Relaxed structures from a DFT study of Zr in place of Hf at the 180° domain wall on (010) in polar orthorhombic (Pca21) HfO2

They can include metastable forms and reference structures, such as a clean host or a free molecule. Learned potentials proposed many of the starting structures, and made any amorphous part.

The defect with the wall at one place (Hf55O112Zr), relaxed in r2SCAN+rVV10:
168
Lattice="5.1112 5.1266 0 -5.1112 5.1266 0 0.0002 0.0001 34.3494" pbc="T T T"
O -1.238 1.345 0.241
O -3.794 6.344 0.241
O 1.318 6.344 0.241
O -1.238 6.472 0.241
Hf 0.088 2.742 1.119
Hf -2.467 4.947 1.119
Hf 2.644 4.947 1.119
Hf 0.088 7.868 1.119
O -3.116 3.196 2.045
O 1.995 3.197 2.045
O -0.561 4.492 2.045
O -0.56 9.619 2.044
O -0.55 1.925 2.84
O -3.105 5.763 2.84
O 2.006 5.763 2.84
O -0.55 7.052 2.84
Hf 0.101 0.174 3.767
Hf 0.101 5.301 3.767
Hf -2.455 7.514 3.767
Hf 2.656 7.514 3.767
O -1.18 3.797 4.669
O -3.736 3.891 4.668
O 1.375 3.891 4.669
O -1.18 8.924 4.668
O -1.181 1.231 5.127
O -1.182 6.357 5.127
O -3.737 6.457 5.127
O 1.374 6.457 5.127
Hf 0.097 2.735 6.029
Hf -2.459 4.953 6.029
Hf 2.652 4.953 6.029
Hf 0.097 7.862 6.029
O -3.132 3.217 6.976
O 1.979 3.217 6.976
O -0.577 4.471 6.976
O -0.577 9.598 6.976
O -0.575 1.908 7.733
O -3.131 5.779 7.733
O 1.98 5.78 7.733
O -0.575 7.035 7.733
Hf 0.099 0.171 8.679
Hf 0.099 5.298 8.679
Hf -2.457 7.517 8.679
Hf 2.654 7.517 8.679
O -1.179 3.791 9.587
O -3.734 3.897 9.587
O 1.377 3.897 9.587
O -1.179 8.917 9.587
O -1.179 1.227 10.038
O -1.179 6.354 10.038
O -3.735 6.46 10.037
O 1.376 6.46 10.038
Hf 0.099 2.734 10.946
Hf -2.457 4.954 10.946
Hf 2.654 4.953 10.946
Hf 0.099 7.861 10.945
O -3.133 3.217 11.894
O 1.978 3.217 11.893
O -0.579 4.47 11.894
O -0.578 9.597 11.894
O -0.577 1.907 12.648
O -3.134 5.78 12.648
O 1.978 5.78 12.648
O -0.578 7.034 12.647
Hf 0.098 0.171 13.596
Hf 0.098 5.298 13.594
Hf -2.458 7.516 13.595
Hf 2.654 7.517 13.595
O -1.18 3.791 14.504
O -3.735 3.896 14.504
O 1.374 3.896 14.503
O -1.181 8.918 14.502
O -1.18 1.228 14.955
O -1.179 6.356 14.953
O -3.734 6.459 14.956
O 1.376 6.46 14.954
Hf 0.099 2.736 15.862
Hf -2.455 4.953 15.863
Hf 2.649 4.954 15.86
Hf 0.098 7.86 15.861
O -3.137 3.223 16.814
O 1.98 3.218 16.811
O -0.571 4.476 16.807
O -0.583 9.601 16.801
O -0.581 1.917 17.565
O -3.114 5.785 17.567
O 1.984 5.782 17.567
O -0.569 7.041 17.569
Zr 0.095 0.167 18.512
Hf 0.1 5.3 18.514
Hf -2.455 7.518 18.516
Hf 2.654 7.519 18.517
O -1.177 3.797 19.417
O -3.729 3.891 19.427
O 1.377 3.897 19.419
O -1.184 8.914 19.43
O -1.181 1.241 19.884
O -1.174 6.36 19.877
O -3.727 6.461 19.882
O 1.378 6.455 19.877
Hf 0.105 2.739 20.781
Hf -2.45 4.954 20.782
Hf 2.658 4.952 20.782
Hf 0.106 7.862 20.784
O -3.101 3.201 21.71
O 2.007 3.203 21.711
O -0.547 4.491 21.707
O -0.547 9.616 21.709
O -0.556 1.932 22.505
O -3.113 5.761 22.505
O 1.996 5.761 22.504
O -0.558 7.057 22.506
Hf 0.091 0.18 23.429
Hf 0.09 5.305 23.43
Hf -2.465 7.512 23.43
Hf 2.647 7.512 23.43
O 1.32 3.782 24.309
O -1.236 3.909 24.308
O 3.875 3.91 24.308
O 1.32 8.908 24.307
O -1.204 1.218 24.794
O -1.204 6.344 24.795
O -3.76 6.473 24.794
O 1.351 6.473 24.794
Hf 0.024 2.743 25.672
Hf -2.532 4.948 25.672
Hf 2.579 4.948 25.672
Hf 0.024 7.87 25.671
O -1.885 3.196 26.596
O -4.441 4.495 26.595
O 0.671 4.494 26.596
O -1.884 8.323 26.596
O 0.662 1.927 27.394
O -1.895 5.763 27.395
O 3.217 5.763 27.394
O 0.662 7.054 27.394
Hf 0.013 0.176 28.32
Hf 0.013 5.303 28.32
Hf -2.542 7.515 28.32
Hf 2.569 7.515 28.32
O 1.295 3.801 29.215
O -1.26 3.889 29.215
O 3.851 3.889 29.215
O 1.295 8.928 29.215
O -1.261 1.326 29.683
O -3.816 6.365 29.683
O 1.295 6.365 29.683
O -1.261 6.452 29.683
Hf 0.013 2.739 30.578
Hf -2.543 4.951 30.578
Hf 2.568 4.951 30.578
Hf 0.013 7.866 30.578
O -1.895 3.2 31.504
O -4.45 4.49 31.504
O 0.661 4.49 31.504
O -1.895 8.326 31.504
O 0.67 1.931 32.303
O -1.886 5.759 32.303
O 3.225 5.759 32.302
O 0.67 7.058 32.303
Hf 0.022 0.179 33.226
Hf 0.023 5.305 33.226
Hf -2.533 7.511 33.226
Hf 2.578 7.511 33.226
O -1.207 3.781 34.104
O -3.762 3.909 34.104
O 1.349 3.909 34.104
O -1.207 8.907 34.104
